Relaxed point defects in InAlO3 (P63/mmc)

Each is one defect in a periodic cell, named by the atoms that it adds and removes. Nearby atoms may have rearranged, and its site needn't be the most stable one. Unless it was free, the lattice is the bulk crystal's, which may come from another functional.

One O vacancy (Al18In18O53, charge +2), loosely relaxed in r2SCAN:
89
Lattice="9.7529 0 0 4.8764 8.4462 0 0 0 11.8735" pbc="T T T"
In 4.874 2.819 0.018
In 3.252 5.633 0.019
In 6.497 5.633 0.02
O 3.216 1.889 1.075
O 6.531 1.889 1.075
O 4.873 4.692 1.098
O 8.131 4.66 1.075
O 11.368 4.661 1.074
O 6.473 7.533 1.074
O 9.75 7.509 1.086
O 13.028 7.533 1.075
O 3.245 0 2.947
O 6.498 0 2.947
O 9.751 0.136 2.855
O 8.241 2.746 2.853
O 11.257 2.749 2.854
O 4.872 2.793 2.943
O 6.515 5.641 2.941
O 9.748 5.63 2.947
O 12.98 5.642 2.942
Al 3.232 1.861 2.954
Al 6.514 1.861 2.954
Al 4.872 4.692 2.962
Al 8.144 4.688 2.953
Al 11.353 4.688 2.953
Al 6.503 7.53 2.954
Al 9.748 7.508 2.956
Al 12.993 7.529 2.953
Al 9.75 1.878 3.292
O 3.199 1.901 4.819
O 6.549 1.902 4.819
O 8.127 4.638 4.818
O 11.371 4.639 4.818
O 4.874 4.693 4.817
O 6.455 7.538 4.819
O 9.75 7.509 4.82
O 13.046 7.539 4.818
O 9.75 1.878 5.031
In 3.248 0.003 5.906
In 6.502 0.002 5.906
In 4.874 2.812 5.899
In 6.505 5.635 5.899
In 9.751 5.631 5.905
In 12.998 5.635 5.899
In 1.646 2.83 6.047
In 8.104 2.829 6.048
In 4.875 8.422 6.046
O 4.876 0.933 7.015
O 3.276 3.771 7.025
O 6.474 3.771 7.025
O 4.876 6.541 7.025
O 8.134 6.576 7.015
O 11.37 6.576 7.015
O 1.649 0.926 7.065
O 8.102 0.926 7.065
O 9.752 3.786 7.065
Al 1.628 0.94 8.918
Al 4.877 0.948 8.903
Al 8.124 0.94 8.917
O 1.634 2.824 8.939
O 4.877 2.81 8.893
O 8.12 2.824 8.937
Al 3.277 3.773 8.886
Al 6.475 3.773 8.886
Al 9.753 3.762 8.918
O 6.512 5.64 8.892
O 12.995 5.64 8.892
Al 4.877 6.541 8.886
Al 8.122 6.57 8.903
Al 11.384 6.57 8.903
O 4.877 8.44 8.939
O 3.241 0.01 8.965
O 6.514 0.011 8.965
O 9.754 5.623 8.965
O 4.876 0.958 10.798
O 3.304 3.788 10.759
O 6.448 3.788 10.759
O 4.876 6.507 10.758
O 8.111 6.563 10.799
O 11.393 6.564 10.798
O 1.558 0.979 10.85
O 8.193 0.979 10.851
O 9.751 3.68 10.851
In 1.729 2.877 11.774
In 8.021 2.877 11.775
In 4.875 8.326 11.771
In 9.751 5.644 11.866
In 8.135 8.443 11.867
In 11.367 8.443 11.867

One O vacancy (Al18In18O53, charge +1, atomic moments summing to 0.6 μB), relaxed in r2SCAN:
89
Lattice="9.7529 0 0 4.8764 8.4462 0 0 0 11.8735" pbc="T T T"
In 1.629 2.821 0.002
In 8.12 2.821 0.001
In 4.874 8.442 0.001
O 3.241 1.878 1.087
O 6.507 1.878 1.087
O 4.873 4.693 1.083
O 8.13 4.688 1.089
O 11.371 4.688 1.089
O 6.496 7.517 1.089
O 9.75 7.509 1.094
O 13.004 7.516 1.088
O 9.749 0.111 2.872
O 8.219 2.76 2.872
O 11.28 2.76 2.873
Al 3.242 1.864 2.956
Al 6.503 1.864 2.956
O 4.872 2.805 2.962
Al 4.872 4.692 2.954
Al 8.138 4.694 2.956
Al 11.36 4.695 2.956
O 6.506 5.636 2.959
O 9.748 5.634 2.97
O 12.99 5.636 2.961
Al 6.507 7.519 2.955
Al 9.749 7.509 2.959
Al 12.992 7.52 2.956
O 8.125 8.445 2.97
O 11.372 8.445 2.969
Al 9.749 1.878 3.24
O 3.205 1.902 4.823
O 6.542 1.902 4.823
O 8.124 4.644 4.823
O 11.375 4.644 4.823
O 4.875 4.694 4.822
O 6.456 7.532 4.823
O 9.751 7.509 4.832
O 13.044 7.534 4.823
O 9.75 1.878 4.996
In 3.247 0.002 5.907
In 6.502 0.002 5.909
In 4.874 2.818 5.902
In 6.5 5.633 5.903
In 9.751 5.63 5.908
In 13.003 5.632 5.901
In 1.645 2.829 6.042
In 8.106 2.829 6.041
In 4.875 8.424 6.041
O 1.653 0.924 7.044
O 4.876 0.948 7.009
O 8.099 0.924 7.044
O 3.279 3.773 7.031
O 6.472 3.773 7.031
O 9.752 3.789 7.044
O 4.875 6.538 7.031
O 8.122 6.569 7.009
O 11.383 6.568 7.009
O 3.255 0.002 8.92
O 6.498 0.002 8.918
O 9.754 0.004 8.889
Al 1.632 0.938 8.907
Al 4.876 0.942 8.899
Al 8.12 0.938 8.907
O 4.877 2.817 8.92
O 8.128 2.819 8.888
O 11.378 2.819 8.889
Al 3.258 3.763 8.906
Al 6.494 3.763 8.905
Al 9.753 3.766 8.907
O 6.506 5.637 8.918
O 9.753 5.639 8.919
O 13.001 5.637 8.92
Al 4.877 6.563 8.906
Al 8.127 6.573 8.899
Al 11.378 6.573 8.899
O 1.616 0.945 10.792
O 4.875 0.943 10.784
O 8.134 0.945 10.791
O 3.237 3.75 10.781
O 9.751 3.747 10.792
O 6.513 3.751 10.781
O 4.876 6.585 10.781
O 8.125 6.571 10.785
O 11.378 6.571 10.785
In 4.875 2.819 11.855
In 6.499 5.631 11.859
In 9.751 5.642 11.864
In 13.002 5.632 11.857
In 8.134 8.443 11.863
In 11.368 8.443 11.863

One Al vacancy (Al17In18O54, charge -3), loosely relaxed in r2SCAN:
89
Lattice="9.7529 0 0 4.8764 8.4462 0 0 0 11.8735" pbc="T T T"
In 9.753 0.022 0.147
In 8.145 2.806 0.14
In 11.36 2.805 0.127
O 9.755 1.881 1.023
O 3.301 1.833 1.061
O 6.447 1.827 1.061
O 4.877 4.694 1.076
O 8.14 4.765 1.06
O 11.365 4.759 1.061
O 6.574 7.481 1.06
O 9.754 7.509 1.061
O 12.93 7.484 1.061
Al 3.27 1.892 2.968
Al 6.479 1.892 2.967
O 4.874 2.815 2.965
O 1.946 3 2.977
O 7.799 3.005 2.962
Al 4.876 4.692 2.967
Al 8.103 4.704 2.967
Al 11.401 4.701 2.967
O 6.501 5.631 2.971
O 9.752 5.648 2.965
O 13.002 5.629 2.967
Al 6.499 7.481 2.967
Al 9.752 7.508 2.967
Al 13.005 7.481 2.966
O 4.876 8.066 2.954
O 8.142 8.438 2.967
O 11.361 8.437 2.971
O 3.308 1.829 4.874
O 6.448 1.833 4.873
O 9.75 1.874 4.914
O 4.875 4.691 4.858
O 8.143 4.761 4.873
O 11.364 4.766 4.874
O 6.566 7.488 4.873
O 9.751 7.506 4.872
O 12.941 7.486 4.873
In 9.754 0.022 5.809
In 8.145 2.806 5.803
In 11.362 2.806 5.79
In 4.878 2.813 5.946
In 6.505 5.634 5.937
In 13.002 5.634 5.942
In 3.252 0.001 5.965
In 6.502 0.001 5.959
In 9.753 5.632 5.968
O 1.637 0.939 7.038
O 8.117 0.935 7.039
O 3.234 3.746 7.023
O 6.521 3.748 7.023
O 9.757 3.762 7.037
O 4.88 6.59 7.024
O 4.88 0.939 7.063
O 8.126 6.57 7.063
O 11.382 6.573 7.063
O 0.003 0.003 8.901
O 3.255 0.002 8.903
O 6.503 0.001 8.909
Al 1.617 0.948 8.904
Al 4.878 0.941 8.903
Al 8.141 0.947 8.906
O 1.629 2.818 8.907
O 4.879 2.833 8.901
O 8.13 2.818 8.903
Al 3.235 3.746 8.903
Al 6.523 3.745 8.904
Al 9.755 3.742 8.904
O 3.267 5.627 8.903
O 6.492 5.627 8.908
O 9.756 5.635 8.9
Al 4.879 6.594 8.905
Al 8.13 6.571 8.903
Al 11.381 6.571 8.903
O 4.876 0.943 10.743
O 8.131 6.572 10.743
O 11.38 6.568 10.744
O 1.633 0.933 10.77
O 8.124 0.936 10.772
O 3.238 3.747 10.784
O 6.521 3.743 10.785
O 9.753 3.766 10.769
O 4.877 6.594 10.787
In 3.252 0.002 11.843
In 6.502 0.001 11.836
In 9.754 5.632 11.845
In 4.877 2.813 11.868
In 6.506 5.633 11.86
In 13.001 5.633 11.866

One Al vacancy (Al17In18O54, charge -2, atomic moments summing to 0.9 μB), loosely relaxed in r2SCAN:
89
Lattice="9.7529 0 0 4.8764 8.4462 0 0 0 11.8735" pbc="T T T"
In 4.876 2.815 -0.001
In 9.753 0.026 0.092
In 8.147 2.805 0.089
In 11.361 2.805 0.072
O 9.757 1.883 1.006
O 3.282 1.845 1.072
O 6.465 1.84 1.071
O 4.878 4.694 1.083
O 8.135 4.743 1.07
O 11.369 4.736 1.072
O 6.549 7.491 1.071
O 9.754 7.509 1.067
O 12.954 7.494 1.071
Al 3.278 1.88 2.967
Al 6.471 1.881 2.967
O 4.873 2.809 2.964
O 1.929 2.991 2.978
O 7.817 2.995 2.966
Al 4.876 4.691 2.967
Al 8.108 4.716 2.967
Al 11.395 4.714 2.968
O 6.503 5.632 2.972
O 12.998 5.631 2.967
O 9.752 5.65 2.964
Al 6.517 7.478 2.967
Al 9.752 7.507 2.967
Al 12.987 7.478 2.967
O 4.876 8.091 2.955
O 8.145 8.436 2.967
O 11.358 8.435 2.971
O 3.29 1.842 4.864
O 6.464 1.845 4.864
O 9.752 1.868 4.929
O 4.874 4.69 4.851
O 8.14 4.742 4.864
O 11.366 4.745 4.864
O 6.542 7.497 4.862
O 9.75 7.504 4.867
O 12.965 7.494 4.862
In 8.148 2.805 5.847
In 11.359 2.805 5.841
In 9.753 0.023 5.868
In 4.877 2.816 5.945
In 3.252 5.632 5.939
In 6.502 5.632 5.934
In 3.251 0 5.957
In 6.503 -0.001 5.951
In 9.753 5.631 5.963
O 1.645 0.936 7.043
O 8.109 0.933 7.043
O 3.235 3.748 7.022
O 6.519 3.75 7.022
O 9.757 3.768 7.041
O 4.879 6.584 7.024
O 4.88 0.941 7.051
O 8.123 6.57 7.052
O 11.384 6.573 7.051
O 0.003 0.004 8.898
O 3.26 0 8.903
O 6.499 0 8.908
Al 1.623 0.945 8.904
Al 4.878 0.942 8.903
Al 8.135 0.945 8.905
O 1.629 2.819 8.909
O 4.88 2.83 8.9
O 8.131 2.818 8.904
Al 3.24 3.749 8.903
Al 6.519 3.748 8.904
Al 9.755 3.75 8.903
O 3.264 5.628 8.903
O 6.495 5.628 8.909
O 9.757 5.64 8.9
Al 4.879 6.588 8.905
Al 8.13 6.572 8.904
Al 11.382 6.571 8.904
O 1.64 0.929 10.766
O 4.876 0.946 10.756
O 8.118 0.932 10.767
O 3.243 3.749 10.784
O 6.517 3.745 10.786
O 9.752 3.775 10.766
O 4.876 6.591 10.786
O 8.13 6.571 10.755
O 11.382 6.567 10.756
In 6.502 0.001 11.844
In 3.252 0.001 11.851
In 3.251 5.631 11.87
In 6.503 5.633 11.861
In 9.754 5.632 11.855

One In vacancy (Al18In17O54, charge -3), loosely relaxed in r2SCAN:
89
Lattice="9.7529 0 0 4.8764 8.4462 0 0 0 11.8735" pbc="T T T"
In 9.752 5.632 0.034
O 3.276 1.893 1.12
O 6.472 1.893 1.12
O 4.873 4.662 1.12
O 8.104 4.68 1.095
O 11.397 4.681 1.095
O 9.75 7.533 1.095
O 9.75 2.066 1.169
O 6.663 7.414 1.17
O 12.84 7.415 1.168
Al 9.75 1.876 2.935
Al 8.109 4.684 2.95
Al 11.391 4.683 2.95
Al 6.496 7.509 2.936
Al 9.749 7.526 2.95
Al 13.002 7.509 2.935
O 3.267 0.029 3.036
O 6.478 0.028 3.033
O 9.749 -0.001 3
Al 3.258 1.884 2.973
Al 6.488 1.883 2.973
O 1.656 2.819 3.033
O 4.873 2.816 3.026
O 8.09 2.818 3.034
Al 4.874 4.68 2.973
O 3.262 5.599 3.036
O 6.484 5.598 3.033
O 9.749 5.631 2.97
O 9.751 1.879 4.844
O 8.131 4.697 4.847
O 11.368 4.696 4.848
O 6.499 7.507 4.845
O 9.75 7.501 4.847
O 13 7.509 4.844
O 3.255 1.883 4.87
O 6.492 1.882 4.869
O 4.874 4.686 4.87
In 3.249 0.002 5.931
In 6.5 0.001 5.933
In 9.751 0.002 5.938
In 8.125 2.817 5.932
In 11.376 2.817 5.936
In 6.501 5.633 5.934
In 9.75 5.633 5.92
In 13.002 5.633 5.931
In 4.875 2.818 5.952
O 1.628 0.942 7.024
O 4.875 0.947 7.021
O 8.123 0.943 7.023
O 3.256 3.755 7.021
O 6.496 3.753 7.021
O 9.751 3.763 6.999
O 4.875 6.568 7.025
O 8.132 6.57 6.999
O 11.372 6.568 6.998
O 8.142 2.851 8.837
O 11.365 2.851 8.834
O 6.538 5.631 8.835
O 9.753 5.634 8.84
O 12.968 5.631 8.836
O 8.148 8.422 8.837
O 11.358 8.421 8.835
O 9.753 0.005 8.864
Al 1.625 0.941 8.932
Al 4.876 0.923 8.919
Al 8.127 0.942 8.932
O 4.877 2.819 8.896
Al 3.236 3.767 8.918
Al 6.517 3.766 8.919
Al 9.753 3.769 8.896
Al 4.876 6.574 8.931
Al 8.138 6.566 8.896
Al 11.367 6.566 8.895
O 1.784 1.034 10.7
O 7.964 1.034 10.699
O 9.753 3.789 10.748
O 4.877 6.384 10.698
O 8.155 6.555 10.749
O 11.349 6.556 10.748
O 4.876 0.918 10.774
O 3.23 3.768 10.773
O 6.522 3.768 10.774
In 4.875 2.818 11.836
In 3.166 0.001 11.87
In 6.583 0.001 11.871
In 8.168 2.745 11.87
In 11.335 2.746 11.872
In 6.459 5.703 11.871
In 13.044 5.704 11.869

One In vacancy (Al18In17O54, charge -2, atomic moments summing to 0.9 μB), relaxed in r2SCAN:
89
Lattice="9.7529 0 0 4.8764 8.4462 0 0 0 11.8735" pbc="T T T"
In 9.753 5.634 0.026
O 3.268 1.888 1.114
O 6.478 1.891 1.114
O 4.874 4.667 1.114
O 8.11 4.685 1.095
O 11.393 4.683 1.094
O 9.749 7.529 1.095
O 9.747 2.044 1.161
O 6.645 7.421 1.162
O 12.857 7.424 1.162
Al 9.748 1.889 2.943
Al 6.506 7.503 2.943
Al 12.993 7.505 2.943
O 3.263 0.022 3.022
O 6.481 0.023 3.021
O 9.75 0.002 2.964
Al 3.256 1.883 2.971
Al 6.489 1.883 2.971
O 1.649 2.82 3.02
O 4.872 2.815 3.015
O 8.094 2.821 3.023
Al 4.873 4.682 2.971
Al 8.113 4.688 2.956
Al 11.386 4.686 2.954
O 3.257 5.605 3.021
O 6.487 5.604 3.02
O 9.749 5.631 2.967
Al 9.749 7.521 2.954
O 9.751 1.869 4.838
O 8.131 4.699 4.848
O 11.37 4.697 4.846
O 6.49 7.513 4.837
O 9.75 7.502 4.846
O 13.01 7.514 4.837
O 3.249 1.88 4.865
O 6.495 1.879 4.866
O 4.874 4.691 4.865
In 3.248 0.004 5.931
In 6.5 0.001 5.932
In 9.751 0.002 5.939
In 4.872 2.817 5.949
In 8.127 2.817 5.93
In 11.377 2.818 5.934
In 6.499 5.633 5.935
In 9.754 5.633 5.926
In 13.001 5.632 5.932
O 1.618 0.938 7.031
O 4.875 0.945 7.021
O 8.133 0.939 7.029
O 3.253 3.755 7.022
O 6.497 3.752 7.02
O 9.751 3.757 7.003
O 4.875 6.578 7.03
O 8.128 6.573 7.002
O 11.378 6.573 7.003
O 11.368 2.846 8.849
O 6.532 5.629 8.847
O 12.976 5.63 8.85
O 8.145 8.427 8.85
O 11.362 8.428 8.849
O 9.753 0.002 8.898
Al 1.634 0.946 8.926
Al 4.876 0.928 8.914
Al 8.12 0.947 8.923
O 4.877 2.819 8.898
O 8.139 2.845 8.851
Al 3.24 3.764 8.914
Al 6.513 3.763 8.912
Al 9.753 3.767 8.898
O 9.754 5.635 8.85
Al 4.877 6.561 8.925
Al 8.136 6.567 8.897
Al 11.37 6.568 8.898
O 1.769 1.026 10.706
O 7.986 1.025 10.707
O 4.879 6.405 10.707
O 4.877 0.922 10.774
O 3.234 3.765 10.774
O 6.516 3.763 10.774
O 9.752 3.784 10.755
O 8.149 6.557 10.755
O 11.356 6.56 10.755
In 4.873 2.815 11.845
In 3.181 0.001 11.868
In 6.567 0.002 11.872
In 8.158 2.762 11.871
In 11.341 2.759 11.871
In 3.284 5.689 11.869
In 6.468 5.686 11.87

One interstitial O atom (Al18In18O55, charge -2), relaxed in r2SCAN:
91
Lattice="9.7529 0 0 4.8764 8.4462 0 0 0 11.8735" pbc="T T T"
In 4.872 2.814 0.043
In 11.369 2.807 0.002
In 14.595 8.428 0.218
O 11.382 4.73 1.019
O 12.85 7.42 1.002
O 9.782 7.495 1.022
O 6.506 1.847 1.066
O 3.267 1.884 1.062
O 9.712 1.951 1.066
O 4.85 4.713 1.067
O 8.116 4.686 1.069
O 6.545 7.439 1.066
O 1.619 0.932 2.84
O 14.347 8.285 2.806
Al 3.11 1.804 2.948
Al 9.882 1.81 2.945
O 4.876 2.817 2.932
O 9.757 5.631 2.926
Al 6.51 7.649 2.946
Al 6.49 1.882 2.953
O 8.099 2.821 2.977
Al 4.873 4.682 2.954
Al 8.113 4.684 2.954
Al 11.369 4.809 2.958
O 6.492 5.605 2.974
O 12.983 5.629 2.969
Al 9.848 7.44 2.958
Al 12.887 7.441 2.968
O 11.365 8.431 2.969
O 11.358 3.121 3.053
O 8.378 8.267 3.071
O 9.712 1.837 4.825
O 3.279 1.897 4.828
O 6.475 1.86 4.84
O 4.85 4.679 4.842
O 8.157 4.712 4.842
O 6.442 7.49 4.826
O 11.358 4.812 4.916
O 9.856 7.424 4.916
O 12.974 7.49 4.885
In 11.366 2.829 5.787
In 8.137 8.427 5.768
In 9.749 -0.001 5.947
In 4.867 2.809 5.939
In 8.119 2.811 5.857
In 6.494 5.627 5.865
In 6.508 0.001 5.964
In 3.253 5.636 5.965
In 9.746 5.627 6.05
O 4.848 0.921 7.016
O 1.651 0.951 6.99
O 8.121 0.96 7.031
O 3.224 3.739 7.02
O 9.747 3.695 7.012
O 6.512 3.759 7.005
O 4.889 6.555 7.033
O 8.075 6.599 7.01
O 11.407 6.586 7.086
O 9.72 5.613 8.826
O 3.236 0.001 8.91
O 6.497 0.025 8.909
O 9.752 0.002 8.854
Al 1.617 0.934 8.884
Al 4.856 0.942 8.878
Al 8.135 0.941 8.905
O 4.878 2.817 8.861
O 8.11 2.814 8.906
O 11.37 2.804 8.907
Al 3.243 3.735 8.881
Al 9.741 3.733 8.882
Al 6.494 3.75 8.881
O 3.269 5.617 8.911
O 6.491 5.619 8.903
Al 4.882 6.577 8.906
Al 8.103 6.572 8.88
Al 11.371 6.567 8.89
O 4.85 0.962 10.747
O 3.257 3.72 10.747
O 9.743 3.761 10.743
O 11.332 6.546 10.697
O 8.126 6.557 10.743
O 1.581 0.916 10.793
O 8.16 0.923 10.774
O 6.478 3.742 10.763
O 4.88 6.608 10.775
In 8.114 2.813 11.846
In 12.989 5.616 11.773
In 11.356 8.442 11.776
In 6.491 5.622 11.851
In 9.74 5.625 11.858
In 8.113 8.444 11.868

One interstitial O atom (Al18In18O55, charge -1, atomic moments summing to 0.9 μB), loosely relaxed in r2SCAN:
91
Lattice="9.7529 0 0 4.8764 8.4462 0 0 0 11.8735" pbc="T T T"
In 4.883 2.83 0.001
In 11.378 2.835 0.038
In 6.491 5.622 0.006
In 9.732 5.646 0.014
In 14.607 8.429 0.1
O 11.402 4.776 1.024
O 12.908 7.443 1.032
O 3.303 1.894 1.061
O 6.524 1.897 1.073
O 9.75 1.891 1.089
O 4.819 4.724 1.054
O 8.118 4.663 1.075
O 6.516 7.458 1.061
O 9.71 7.548 1.079
O 6.477 0.006 2.918
O 1.914 0.828 2.868
Al 3.141 2.083 2.929
O 4.863 2.849 2.913
O 11.337 3.066 2.907
Al 4.863 4.705 2.948
O 6.461 5.592 2.933
O 9.762 5.61 2.9
O 14.423 8.34 2.871
Al 9.93 1.755 2.957
Al 6.501 1.892 2.953
O 8.125 2.81 3.028
Al 8.114 4.688 2.955
Al 11.362 4.794 2.956
O 12.982 5.646 3.007
Al 9.848 7.421 2.954
Al 6.4 7.514 2.969
Al 12.915 7.487 2.962
O 8.202 7.897 3.312
O 9.807 1.829 4.817
O 3.28 1.939 4.795
O 6.452 1.853 4.828
O 4.866 4.666 4.84
O 8.133 4.753 4.831
O 11.342 4.719 4.87
O 6.318 7.443 4.866
O 9.908 7.424 4.876
O 12.95 7.533 4.869
In 8.107 8.405 5.671
In 8.136 2.814 5.758
In 1.63 2.809 5.931
In 12.99 5.637 5.867
In 6.496 0.006 6.014
In 4.868 2.808 5.968
In 6.477 5.621 5.951
In 9.75 5.624 6.025
In 14.602 8.441 6.004
O 1.68 0.918 6.991
O 4.798 0.906 6.998
O 8.119 1.007 7.018
O 6.542 3.729 7.002
O 9.715 3.705 7.008
O 3.239 3.78 7.025
O 4.824 6.529 7.048
O 8.1 6.625 6.997
O 11.414 6.55 7.066
O 9.746 0.01 8.834
O 4.878 2.817 8.849
O 9.723 5.619 8.835
O 6.494 0.026 8.852
Al 1.623 0.937 8.881
Al 4.85 0.937 8.872
Al 8.126 0.956 8.896
O 8.121 2.82 8.949
O 11.365 2.809 8.864
Al 3.237 3.746 8.884
Al 9.739 3.741 8.887
Al 6.506 3.751 8.878
O 6.496 5.625 8.865
Al 4.866 6.571 8.896
Al 8.108 6.579 8.877
Al 11.36 6.573 8.894
O 3.234 0.001 8.956
O 12.992 5.624 8.974
O 3.244 3.71 10.745
O 11.304 6.604 10.728
O 8.136 0.911 10.769
O 1.572 0.956 10.779
O 4.878 0.959 10.75
O 6.485 3.763 10.759
O 9.771 3.771 10.764
O 8.121 6.546 10.755
O 4.897 6.606 10.754
In 12.983 5.638 11.731
In 3.218 0.011 11.811
In 8.142 2.809 11.823
In 6.474 0.014 11.862

One interstitial Al atom (Al19In18O54, charge +3), loosely relaxed in r2SCAN:
91
Lattice="9.7529 0 0 4.8764 8.4462 0 0 0 11.8735" pbc="T T T"
In 6.503 0.004 0.047
In 4.887 2.824 0.034
In 8.119 2.822 0.034
In 3.255 5.63 0.046
In 6.502 5.622 0.036
In 9.752 5.631 0.047
O 3.085 1.78 1.042
O 9.916 1.781 1.026
O 6.502 7.698 1.036
O 6.502 1.885 1.123
O 11.377 4.596 1.088
O 4.881 4.69 1.123
O 8.121 4.689 1.122
O 9.67 7.555 1.087
O 13.088 7.557 1.089
Al 1.617 0.939 1.702
O 4.864 2.808 2.946
O 8.139 2.807 2.945
Al 11.375 4.702 2.93
O 6.5 5.642 2.944
O 9.759 5.636 2.938
O 12.99 5.636 2.937
Al 9.754 7.505 2.931
Al 12.99 7.502 2.93
O 11.374 8.434 2.936
O 0.205 0.12 2.955
O 3.056 0.109 2.959
Al 6.501 1.87 2.983
O 1.621 2.58 2.955
Al 4.869 4.695 2.983
Al 8.131 4.694 2.983
Al 3.345 1.93 3.204
Al 9.656 1.933 3.218
Al 6.503 7.396 3.209
O 6.503 1.892 4.835
O 11.377 4.611 4.77
O 4.889 4.686 4.835
O 8.113 4.684 4.837
O 9.685 7.547 4.772
O 13.074 7.55 4.768
O 3.273 1.891 4.971
O 9.727 1.892 4.981
O 6.501 7.479 4.976
In 9.758 5.634 5.879
In 13 5.634 5.878
In 11.379 8.443 5.88
In 4.896 2.828 6.029
In 8.107 2.83 6.038
In 11.381 2.837 6.039
In 6.503 5.608 6.035
In 8.147 8.438 6.035
In 14.613 8.437 6.038
O 4.907 0.918 7.038
O 8.099 0.915 7.039
O 3.247 3.794 7.038
O 9.762 3.795 7.039
O 4.841 6.557 7.038
O 8.165 6.558 7.038
O 11.381 6.571 6.954
O 1.628 0.939 7.075
O 6.5 3.755 7.059
Al 1.63 0.941 8.888
Al 4.924 0.949 8.891
Al 8.083 0.949 8.891
O 4.881 2.82 8.876
O 8.128 2.821 8.872
Al 3.282 3.792 8.892
Al 6.503 3.757 8.944
Al 9.727 3.794 8.891
O 6.505 5.631 8.872
O 12.979 5.649 8.913
O 9.784 5.65 8.912
Al 4.863 6.528 8.891
Al 8.148 6.529 8.891
Al 11.381 6.572 8.89
O 11.381 8.418 8.911
O 11.382 2.85 8.97
O 8.16 8.433 8.971
O 14.605 8.434 8.97
O 1.63 0.94 10.725
O 4.951 1.001 10.774
O 8.054 1.001 10.771
O 3.341 3.789 10.773
O 6.504 3.756 10.803
O 9.665 3.791 10.771
O 4.894 6.476 10.771
O 8.114 6.476 10.772
O 11.382 6.572 10.84
In 11.379 2.909 11.543
In 8.209 8.4 11.545
In 14.55 8.401 11.539

One interstitial In atom (Al18In19O54, charge +3), relaxed in r2SCAN:
91
Lattice="9.7529 0 0 4.8764 8.4462 0 0 0 11.8735" pbc="T T T"
In 4.917 2.84 0.004
In 8.085 2.841 0.001
In 6.502 5.584 0.001
In 6.502 0.008 0.095
In 3.257 5.63 0.097
In 9.748 5.628 0.099
O 3.326 1.922 1.099
O 6.502 1.896 1.128
O 9.675 1.92 1.09
O 11.379 4.588 1.078
O 4.893 4.684 1.128
O 8.108 4.682 1.127
O 6.511 7.42 1.093
O 9.664 7.56 1.079
O 13.095 7.562 1.078
In 1.622 0.939 1.539
O 9.761 5.635 2.917
O 12.991 5.636 2.918
O 11.378 8.433 2.919
O 0.102 0.058 2.999
O 3.149 0.058 3
Al 6.501 1.875 2.999
O 1.621 2.696 2.999
O 4.915 2.838 3.02
O 8.087 2.836 3.02
Al 4.874 4.694 2.999
Al 8.127 4.692 2.999
Al 11.377 4.688 2.952
O 6.5 5.585 3.021
Al 9.749 7.509 2.952
Al 13.007 7.51 2.952
Al 3.386 1.954 3.161
Al 9.616 1.955 3.167
Al 6.504 7.352 3.165
O 11.377 4.651 4.798
O 9.717 7.528 4.798
O 13.04 7.529 4.798
O 3.273 1.891 4.937
O 6.501 1.859 4.867
O 9.728 1.89 4.941
O 4.859 4.702 4.867
O 8.143 4.701 4.867
O 6.502 7.481 4.94
In 9.764 5.638 5.917
In 12.994 5.638 5.917
In 11.379 8.435 5.917
In 4.89 2.825 6.004
In 8.113 2.825 6.008
In 11.379 2.829 5.982
In 6.502 5.615 6.005
In 8.139 8.441 5.981
In 14.619 8.441 5.982
O 4.874 0.915 7.041
O 8.131 0.915 7.042
O 3.229 3.766 7.041
O 6.501 3.756 7.041
O 9.778 3.767 7.041
O 4.857 6.586 7.042
O 8.15 6.585 7.041
O 11.381 6.572 6.985
O 1.627 0.941 7.071
Al 1.628 0.941 8.885
Al 4.928 0.957 8.875
Al 8.078 0.959 8.874
O 4.887 2.823 8.866
O 8.122 2.825 8.865
Al 3.293 3.792 8.875
Al 6.503 3.757 8.908
Al 9.715 3.794 8.875
O 6.505 5.624 8.866
O 9.782 5.649 8.883
O 12.982 5.648 8.885
Al 4.868 6.52 8.875
Al 8.142 6.519 8.875
Al 11.381 6.572 8.903
O 11.38 8.421 8.885
O 0.003 0.004 9.03
O 3.253 0.002 9.029
O 1.628 2.818 9.031
O 4.986 1.004 10.748
O 8.016 1.007 10.744
O 3.363 3.82 10.747
O 9.642 3.822 10.745
O 4.879 6.444 10.746
O 8.131 6.44 10.745
O 6.501 3.755 10.764
O 11.381 6.571 10.847
O 1.628 0.94 10.886
In 11.378 2.997 11.473
In 8.283 8.354 11.478
In 14.473 8.36 11.472
